Relaxed structures: amorphous Al82Zr18 oxynitride with 16% N

A learned potential made each cell by melting and quenching, and DFT then relaxed it at 0 K.

A cell of the glass, with its volume free (Al33N9O50Zr7), relaxed in r2SCAN+rVV10:
99
Lattice="10.3911 0 0 0 10.3911 0 0 0 10.3911" pbc="T T T"
O 5.023 0.719 0.221
O 0.058 0.794 0.295
O 9.538 3.594 0.387
O 2.761 6.806 0.354
O 4.204 3.46 0.468
Zr 4.4 5.784 0.54
Al 5.623 2.369 0.668
Al 7.871 4.334 0.714
O 10.134 7.058 0.83
Zr 7.727 7.174 0.804
O 2.15 9.934 0.8
Al 2.687 2.744 1.159
O 6.559 5.53 1.223
Al 3.742 10.357 1.341
O 1.597 4.066 1.508
O 6.855 9.017 1.469
Al 10.201 3.707 2.076
O 4.317 8.836 2.137
Zr 0.746 0.32 2.203
N 3.241 1.468 2.312
O 6.005 2.202 2.409
O 8.328 3.94 2.389
O 3.845 5.399 2.531
O 9.84 9.171 2.565
Al 2.017 5.348 2.677
O 8.394 6.859 2.695
Al 10.211 7.216 2.712
O 1.691 7.114 2.805
N 0.041 2.078 2.861
Al 2.946 8.281 3.142
Al 6.033 8.979 3.092
O 0.142 5.227 3.177
Al 7.131 3.166 3.378
Al 4.602 1.564 3.5
O 1.963 9.67 3.59
O 6.313 4.633 3.92
Al 7.451 6.004 3.91
O 6.104 7.274 3.989
O 5.08 10.317 3.987
Al 9.174 9.285 4.209
O 2.252 4.455 4.261
O 7.434 9.526 4.275
Zr 4.282 4.467 4.401
Al 9.789 1.924 4.53
O 9.943 7.722 4.58
O 8.017 2.423 4.688
O 3.643 8.157 4.747
Al 0.61 4.713 4.883
N 4.641 2.603 4.988
N 10.168 0.219 5.135
O 8.515 5.418 5.206
Al 1.451 9.812 5.221
Al 4.974 7.232 5.352
Al 4.399 9.835 5.554
N 10.248 3.265 5.708
Al 8.383 3.799 5.913
O 4.304 5.739 5.981
Al 6.965 9.706 6.019
O 1.107 5.928 6.118
Al 10.283 7.207 6.213
O 2.842 10.171 6.245
O 5.529 8.592 6.315
O 5.771 0.563 6.464
Al 5.576 2.325 6.553
O 0.882 8.727 6.616
N 8.421 9.2 6.907
N 6.89 3.575 7.013
Al 9.925 10.181 6.97
Al 0.611 2.819 7.324
O 2.203 3.619 7.635
Zr 2.686 5.683 7.612
O 9.361 6.664 7.631
O 6.576 6.807 7.738
Al 2.319 9.033 7.776
O 3.493 7.659 7.854
N 0.257 1.103 8.049
Al 8.073 7.805 7.989
O 4.686 2.161 8.185
O 9.75 3.713 8.259
Al 5.225 7.838 8.42
Zr 6.384 4.815 8.469
O 3.074 10.31 8.734
Al 4.686 0.505 8.807
N 4.279 4.933 8.788
Al 9.807 5.374 8.823
O 5.74 9.491 8.833
Al 3.422 3.187 8.948
O 1.089 5.979 8.96
O 1.124 8.83 9.138
Al 1.497 0.339 9.628
Zr 9.282 1.936 9.583
O 8.041 8.448 9.624
O 8.226 5.552 9.711
O 7.66 0.895 9.931
O 2.299 2.115 9.915
O 6.774 3.35 10.118
O 5.553 7.189 10.054
Al 1.177 7.374 10.18
Al 6.925 9.75 10.196

A cell of the glass, with its volume free (Al34N10O50Zr7), relaxed in r2SCAN+rVV10:
101
Lattice="10.4879 0 0 0 10.4879 0 0 0 10.4879" pbc="T T T"
O 7.875 7.827 0.064
Al 7.948 2.549 0.258
Al 7.489 5.998 0.322
Al 7.769 9.592 0.275
Al 3.776 9.739 0.475
O 4.22 7.932 0.657
N 4.462 1.079 0.973
O 3.863 4.396 0.986
Al 3.365 2.593 1.094
N 9.61 2.444 1.19
O 1.628 2.534 1.48
O 9.145 10.156 1.463
Al 1.261 6.349 1.566
O 6.535 9.782 1.58
N 7.104 2.2 2.01
O 7.862 5.62 2.049
O 3.038 9.454 2.141
Al 5.832 0.871 2.206
Al 8.711 1.25 2.243
O 0.29 5.017 2.168
O 0.105 7.527 2.28
Al 0.292 3.267 2.42
Al 3.832 7.833 2.44
N 2.759 6.328 2.747
Al 9.88 9.065 2.676
Al 3.826 4.684 2.81
O 5.526 7.585 2.873
O 3.748 2.867 2.953
Al 6.671 8.971 3.184
O 5.486 4.963 3.331
O 8.38 8.374 3.345
Zr 7.13 3.764 3.384
Zr 9.327 6.191 3.399
O 0.661 9.966 3.625
Al 2.458 9.75 3.738
O 9.107 4.036 3.776
O 6.243 0.183 3.879
O 8.926 1.115 3.962
N 0.845 2.587 4.154
Al 5.925 6.452 4.183
O 3.491 8.463 4.431
Al 2.175 6.017 4.517
Al 0.087 0.917 4.564
O 2.996 0.593 4.699
O 3.223 4.647 4.663
Zr 2.91 2.698 4.813
O 0.482 5.457 4.82
O 7.505 5.852 4.797
O 6.508 8.299 4.892
O 6.838 2.652 5.027
Al 10.298 3.829 5.057
Al 7.474 0.86 5.192
O 9.806 7.572 5.2
Al 8.228 8.359 5.499
Al 4.878 8.312 5.58
O 8.41 10.005 5.836
N 5.074 6.512 5.968
Al 3.87 0.45 6.229
O 0.382 0.687 6.248
O 4.542 2.061 6.174
O 2.159 6.628 6.203
Al 6.817 5.985 6.516
Al 0.379 6.901 6.467
O 9.739 3.213 6.581
Al 6.127 2.71 6.828
O 2.103 2.858 6.843
O 4.853 9.572 6.754
O 7.17 1.284 7.055
Al 3.668 6.211 7.135
O 7.697 7.454 7.095
Al 0.509 2.189 7.308
O 2.636 10.294 7.308
N 6.91 4.405 7.424
O 9.803 5.869 7.396
Al 0.903 10.048 7.544
N 0.451 8.281 7.911
Zr 8.914 4.301 8.326
O 3.43 7.578 8.334
Al 3.776 9.336 8.303
Al 2.607 3.562 8.431
N 3.868 4.89 8.413
Al 8.068 0.807 8.474
O 0.524 0.883 8.639
O 5.449 2.581 8.714
Zr 8.961 7.636 8.673
O 0.695 3.604 8.774
Al 5.816 4.359 8.991
O 8.939 2.284 9.077
O 8.549 9.704 9.053
Al 1.75 7.898 9.224
O 4.895 10.054 9.404
O 8.91 5.846 9.685
Al 5.336 1.21 9.817
O 2.752 2.441 9.785
O 2.445 9.449 9.756
O 5.89 5.942 9.93
O 7.133 0.948 10.085
O 7.315 4.036 10.128
Zr 0.629 2.157 10.195
Zr 3.801 6.105 10.27
N 1.746 6.515 10.342

A cell of the glass, with its volume free (Al34N10O52Zr8), relaxed in r2SCAN+rVV10:
104
Lattice="10.5123 0 0 0 10.5123 0 0 0 10.5123" pbc="T T T"
Al 2.469 5.121 0.004
Al 7.038 6.517 0.073
O 3.65 1.998 0.28
O 8.388 2.227 0.412
Al 1.888 1.953 0.651
O 9.226 9.98 0.664
Al 9.119 8.118 0.78
O 6.493 10.405 0.809
Al 0.448 4.214 1.144
Al 8.004 0.661 1.219
O 6.8 5.226 1.242
O 5.816 2.945 1.383
O 7.383 7.839 1.382
Zr 5.456 8.432 1.406
O 9.418 4.917 1.527
Al 1.094 7.332 1.464
O 2.25 8.731 1.482
N 1.719 5.589 1.629
Al 5.139 4.758 1.816
Al 4.33 2.033 2
O 0.787 2.684 2.02
Zr 7.732 3.526 1.981
O 2.639 1.068 2.301
N 10.028 7.641 2.372
O 3.763 3.715 2.502
O 4.743 6.596 2.513
O 7.99 1.451 2.76
O 4.415 9.331 2.9
Al 2.577 9.766 2.965
Al 9.481 5.998 3.133
O 0.804 10.294 3.399
O 5.115 1.304 3.493
Al 1.067 1.601 3.469
O 6.224 4.16 3.608
Zr 2.336 4.646 3.598
Al 10.114 9.009 3.553
O 8.628 4.327 3.717
Al 4.036 7.285 4.035
O 2.374 8.045 4.036
O 8.498 9.619 4.103
O 8.137 6.702 4.237
O 9.97 1.933 4.347
N 0.434 5.455 4.306
Al 8.475 0.923 4.434
Al 5.752 2.636 4.459
Al 4.777 10.242 4.462
O 3.034 10.494 4.639
O 1.748 2.883 4.671
Al 7.296 5.18 4.73
N 3.277 5.784 4.982
O 5.11 8.36 5.088
O 7.251 2.029 5.195
Zr 10.028 3.817 5.178
Al 1.326 6.897 5.184
N 10.475 8.258 5.212
Al 8.635 8.088 5.3
O 4.773 3.202 5.739
O 5.976 5.79 5.831
Zr 1.631 9.566 5.776
O 5.306 0.414 6.051
Al 4.456 4.849 6.129
O 8.376 4.635 6.161
O 8.597 0.344 6.35
N 0.905 0.769 6.394
Al 5.938 7.483 6.403
Al 1.702 2.382 6.486
O 1.898 7.559 6.797
N 7.71 7.73 6.868
O 0.637 3.74 6.989
Zr 6.93 1.183 7.083
Al 3.999 0.755 7.211
O 3.256 9.728 7.211
Al 10.018 0.287 7.352
N 3.037 2.213 7.655
O 4.786 7.33 7.78
Al 3.233 8.109 7.791
O 4.303 4.761 7.913
Zr 8.337 5.684 7.861
O 10.229 6.276 7.881
O 7.332 2.696 8.238
Al 8.295 8.695 8.335
N 10.102 9.233 8.371
O 5.187 1.139 8.579
Al 0.61 4.611 8.595
O 7.09 9.998 8.596
Al 0.714 7.535 8.731
O 9.749 1.287 8.837
Zr 4.151 2.977 9.055
O 9.399 4.258 9.079
O 6.709 5.523 9.062
O 1.805 5.914 9.084
Al 4.979 5.97 9.052
O 2.291 8.377 9.22
Al 8.73 2.664 9.269
O 8.283 7.459 9.662
Al 5.775 10.431 9.726
Al 10.315 10.388 9.825
N 1.426 3.573 10.139
O 5.369 7.201 10.339
O 1.412 0.357 10.396
O 4.347 9.64 10.387
O 4.23 4.892 10.459
O 0.191 7.667 10.47
Al 2.607 9.525 10.462

A cell of the glass, with its volume free (Al33N9O50Zr7), relaxed in r2SCAN+rVV10:
99
Lattice="10.2765 0 0 0 10.2765 0 0 0 10.2765" pbc="T T T"
N 10.225 3.42 0.005
N 6.746 9.79 0.04
Al 6.306 6.343 0.102
O 9.871 6.28 0.053
O 9.389 0.556 0.368
Al 6.095 3.578 0.449
O 4.656 5.918 0.478
O 3.343 0.364 0.732
Al 3.059 2.069 0.778
N 7.524 2.453 0.914
Al 9.351 2.182 1.039
O 2.437 5.058 1.011
Al 0.2 9.579 1.008
O 7.309 7.414 1.1
O 4.644 2.737 1.207
O 8.775 4.862 1.596
O 4.904 9.024 1.595
Zr 0.682 4.414 1.733
O 2.731 7.608 1.696
Al 8.893 6.707 1.842
Al 6.657 9.055 1.788
O 1.896 2.653 1.986
Al 3.672 5.993 2.033
O 6.282 4.537 2.142
O 9.809 8.312 2.059
O 1.195 0.102 2.237
Al 7.802 3.529 2.503
Zr 3.29 9.626 2.676
N 9.69 2.682 2.813
Al 4.706 2.859 2.961
O 0.204 6.062 2.964
Al 0.96 1.621 3.087
O 4.857 6.748 3.22
O 6.813 9.978 3.234
O 3.763 4.352 3.286
Al 6.327 5.786 3.416
O 7.847 6.682 3.423
Al 0.606 7.762 3.439
N 3.88 1.289 3.612
O 6.307 2.527 3.78
O 8.151 4.341 4.145
O 1.892 8.767 4.141
Al 5.586 0.445 4.242
O 4.401 9.15 4.456
Al 9.758 3.194 4.657
Al 8.996 6.004 4.66
Al 4.262 7.401 4.816
N 1.022 1.875 4.932
O 9.882 7.601 4.874
Al 3.883 4.681 5.034
O 5.771 5.008 4.992
Al 2.955 1.768 5.201
Al 6.938 3.475 5.162
O 10.196 4.761 5.44
N 2.984 6.179 5.376
O 8.497 2.542 5.774
Al 2.111 9.28 5.835
O 8.808 0.036 5.957
O 3.855 3.132 5.968
N 5.771 0.848 6.057
O 5.452 7.541 6.164
O 3.082 0.415 6.315
Al 0.055 0.951 6.287
O 8.101 6.467 6.257
Zr 9.169 8.354 6.607
O 0.649 9.59 6.685
Al 7.384 0.526 6.816
O 6.711 3.831 6.925
O 3.043 8.282 6.896
Al 0.181 5.173 7.114
Zr 6.264 5.981 7.103
Al 2.738 6.567 7.172
Zr 4.73 9.423 7.162
O 0.483 6.884 7.387
Al 8.453 2.979 7.531
O 7.05 9.182 7.456
Zr 5.257 2.316 7.597
O 10.229 2.089 7.665
O 4.235 5.637 7.761
O 1.59 4.45 7.93
O 9.119 4.532 8.113
N 7.418 1.679 8.277
O 4.793 0.683 8.651
O 9.122 8.312 8.732
Al 0.952 2.997 8.804
O 6.515 7.103 8.812
O 2.269 6.681 9.075
Al 7.417 8.595 9.098
O 5.065 3.58 9.196
Al 0.374 7.382 9.16
O 4.159 8.629 9.251
Zr 3.331 4.763 9.395
O 2.562 2.721 9.494
O 7.13 4.874 9.884
Al 7.617 1.044 9.997
Al 8.921 4.762 9.972
O 1.163 8.748 10.049
Al 2.8 7.984 10.182
Al 4.837 9.945 10.223

A cell of the glass, with its volume free (Al34N10O52Zr8), relaxed in r2SCAN+rVV10:
104
Lattice="10.6521 0 0 0 10.6521 0 0 0 10.6521" pbc="T T T"
Al 9.497 1.882 0.014
O 8.497 5.792 0.143
O 2.419 8.346 0.346
O 3.926 4.978 0.404
O 0.53 1.437 0.634
O 10.469 7.135 0.564
Al 7.69 9.729 0.576
Al 2.799 6.298 0.811
O 0.284 4.032 0.888
Al 5.502 4.473 0.95
Al 1.481 2.845 1.225
N 8.296 2.899 1.215
O 4.212 10.329 1.151
Zr 0.441 8.894 1.34
Al 6.76 1.94 1.413
Al 0 5.602 1.523
O 9.389 9.919 1.532
Al 7.919 6.436 1.745
Al 3.404 8.895 1.77
O 5.347 2.982 2.048
O 6.731 5.158 2.033
O 3.86 7.204 2.013
N 7.366 8.15 2.051
N 6.947 0.265 2.165
O 1.647 5.852 2.21
Al 5.193 0.061 2.589
O 2.403 3.178 2.725
N 9.251 5.618 2.738
O 1.976 9.359 2.748
Al 8.231 4.011 2.774
O 10.334 8.155 3.225
Al 4.091 2.781 3.297
O 4.755 9.164 3.349
Zr 8.39 9.754 3.261
O 4.024 1.01 3.511
Al 6.173 7.972 3.454
Al 1.864 4.611 3.758
Al 3.675 6.888 3.753
O 3.43 5.233 4.178
Al 9.811 6.542 4.249
O 5.422 6.624 4.215
N 8.095 3.23 4.37
Al 1.016 8.493 4.457
O 0.602 5.562 4.656
O 7.146 8.798 4.705
O 9.01 0.257 4.847
O 4.797 3.377 4.839
Zr 3.265 10.114 4.828
N 2.724 7.96 4.896
O 1.158 10.154 5.157
Al 7.869 1.669 5.28
O 1.673 3.452 5.326
Al 5.015 5.172 5.273
N 6.234 0.757 5.491
O 8.602 6.127 5.53
O 10.36 7.901 5.553
Al 8.208 4.308 5.863
Al 6.276 9.671 6.045
Al 10.319 10.596 6.028
O 3.172 1.139 6.129
Al 0.683 4.663 6.177
O 4.55 9.232 6.246
O 6.509 4.745 6.347
Al 1.716 2.104 6.433
Zr 5.008 2.059 6.395
O 0.049 1.573 6.484
Al 3.51 7.739 6.631
O 4.426 6.204 6.667
O 9.803 4.125 6.815
O 8.038 2.307 6.944
Zr 8.873 7.681 6.906
O 7.095 8.859 7.364
O 9.638 9.693 7.396
O 1.693 5.203 7.487
Al 9.621 2.518 7.744
N 2.348 8.11 7.962
O 1.774 2.568 8.145
N 4.5 3.706 8.124
Zr 5.826 5.515 8.19
O 5.366 1.192 8.266
O 10.277 6.967 8.344
O 7.777 6.622 8.408
Al 1.372 6.667 8.382
O 10.411 1.164 8.93
Al 6.781 8.176 8.986
Zr 2.775 4.146 9.098
O 5.331 7.191 9.073
Al 9.578 10.188 9.129
Al 5.636 2.723 9.218
O 2.671 0.085 9.382
O 9.201 3.206 9.38
Al 1.992 9.101 9.374
Al 1.457 1.432 9.579
Zr 4.72 0.075 9.845
Al 9.265 6.99 9.781
O 8.467 8.604 9.828
N 6.398 4.208 9.938
O 1.941 5.938 9.908
O 0.348 9.458 9.946
O 6.202 9.453 10.132
O 8.432 0.452 10.223
Al 8.138 4.106 10.426
O 2.573 2.618 10.488
O 5.706 1.629 10.633

A cell of the glass, with its volume free (Al34N10O50Zr7), relaxed in r2SCAN+rVV10:
101
Lattice="10.5629 0 0 0 10.5629 0 0 0 10.5629" pbc="T T T"
Zr 6.503 2.027 0.024
O 8.272 3.305 0.291
N 10.473 9.5 0.546
Al 6.558 9.557 0.542
O 2.814 3.591 0.552
O 8.907 6.077 0.804
Al 7.472 7.049 0.836
O 3.084 9.789 0.767
Al 1.719 4.97 1.041
O 7.979 8.697 1.292
O 5.218 2.614 1.369
Al 9.031 4.435 1.427
Al 1.443 10.05 1.445
O 7.072 0.568 1.543
O 0.206 4.001 1.65
O 0.905 6.472 1.745
O 5.529 8.918 1.852
Al 9.309 9.551 2.022
Al 3.912 3.597 2.063
O 3.231 5.306 2.082
O 6.489 6.431 2.182
Al 3.862 9.267 2.279
N 1.104 0.963 2.352
Al 0.795 2.676 2.595
O 2.542 2.94 3.11
O 8.24 4.505 3.084
O 10.052 8.328 3.122
O 2.214 9.316 3.067
O 4.352 0.275 3.157
Al 0.35 6.821 3.325
Al 5.851 7.743 3.265
Zr 6.426 0.425 3.397
O 4.061 7.716 3.41
O 5.175 4.128 3.495
Al 6.633 5.176 3.494
O 8.886 10.533 3.518
Al 3.431 6.004 3.627
Zr 2.559 0.936 3.861
O 10.034 2.705 3.86
O 1.905 6.759 4.198
O 6.425 9.113 4.339
Al 9.395 4.23 4.526
O 10.283 5.729 4.517
O 6.676 1.911 4.583
Al 10.039 9.291 4.603
Al 9.525 1.245 4.659
Al 2.598 8.418 4.691
N 6.257 6.492 4.808
O 0.436 0.308 4.99
Al 4.54 3.628 5.129
N 3.519 5.18 5.294
O 3.437 2.264 5.442
Al 7.209 7.931 5.541
O 0.926 8.589 5.456
O 3.008 10.107 5.479
Al 1.558 5.51 5.609
O 0.972 3.853 5.756
N 8.844 8.68 5.828
O 8.369 3.946 5.898
O 3.74 7.868 6.039
Al 4.728 6.371 6.063
O 8.631 1.082 6.15
Al 7.109 2.187 6.386
Al 1.444 10.195 6.401
Al 2.136 2.83 6.515
O 5.699 3.547 6.504
Zr 4.882 9.697 6.757
O 6.377 0.553 6.963
Al 7.962 10.062 6.995
O 1.528 1.235 7.092
N 6.517 8.432 7.153
N 1.221 6.294 7.266
Zr 10.279 7.964 7.288
Al 8.394 4.351 7.595
O 1.245 9.168 7.842
N 4.707 6.152 7.948
Al 5.624 4.497 8.038
O 7.655 2.803 8.155
O 7.183 5.492 8.186
Zr 2.865 7.512 8.228
O 9.202 9.704 8.228
N 2.219 3.449 8.282
Al 0.922 4.799 8.396
Al 6.293 7.129 8.432
N 3.925 9.318 8.396
O 9.869 3.985 8.471
Al 1.537 1.751 8.745
O 9.597 7.105 8.922
O 5.184 3.346 9.318
Al 9.056 2.529 9.361
O 0.005 1.496 9.481
O 3.033 1.32 9.579
Al 3.469 3.093 9.605
Al 9.677 10.491 9.716
O 8.225 0.923 9.894
Al 3.866 10.364 9.851
O 1.008 5.36 10.046
O 2.053 7.663 9.972
O 6.541 7.78 10.074
O 5.568 0.143 10.158
Zr 0.167 7.252 10.531
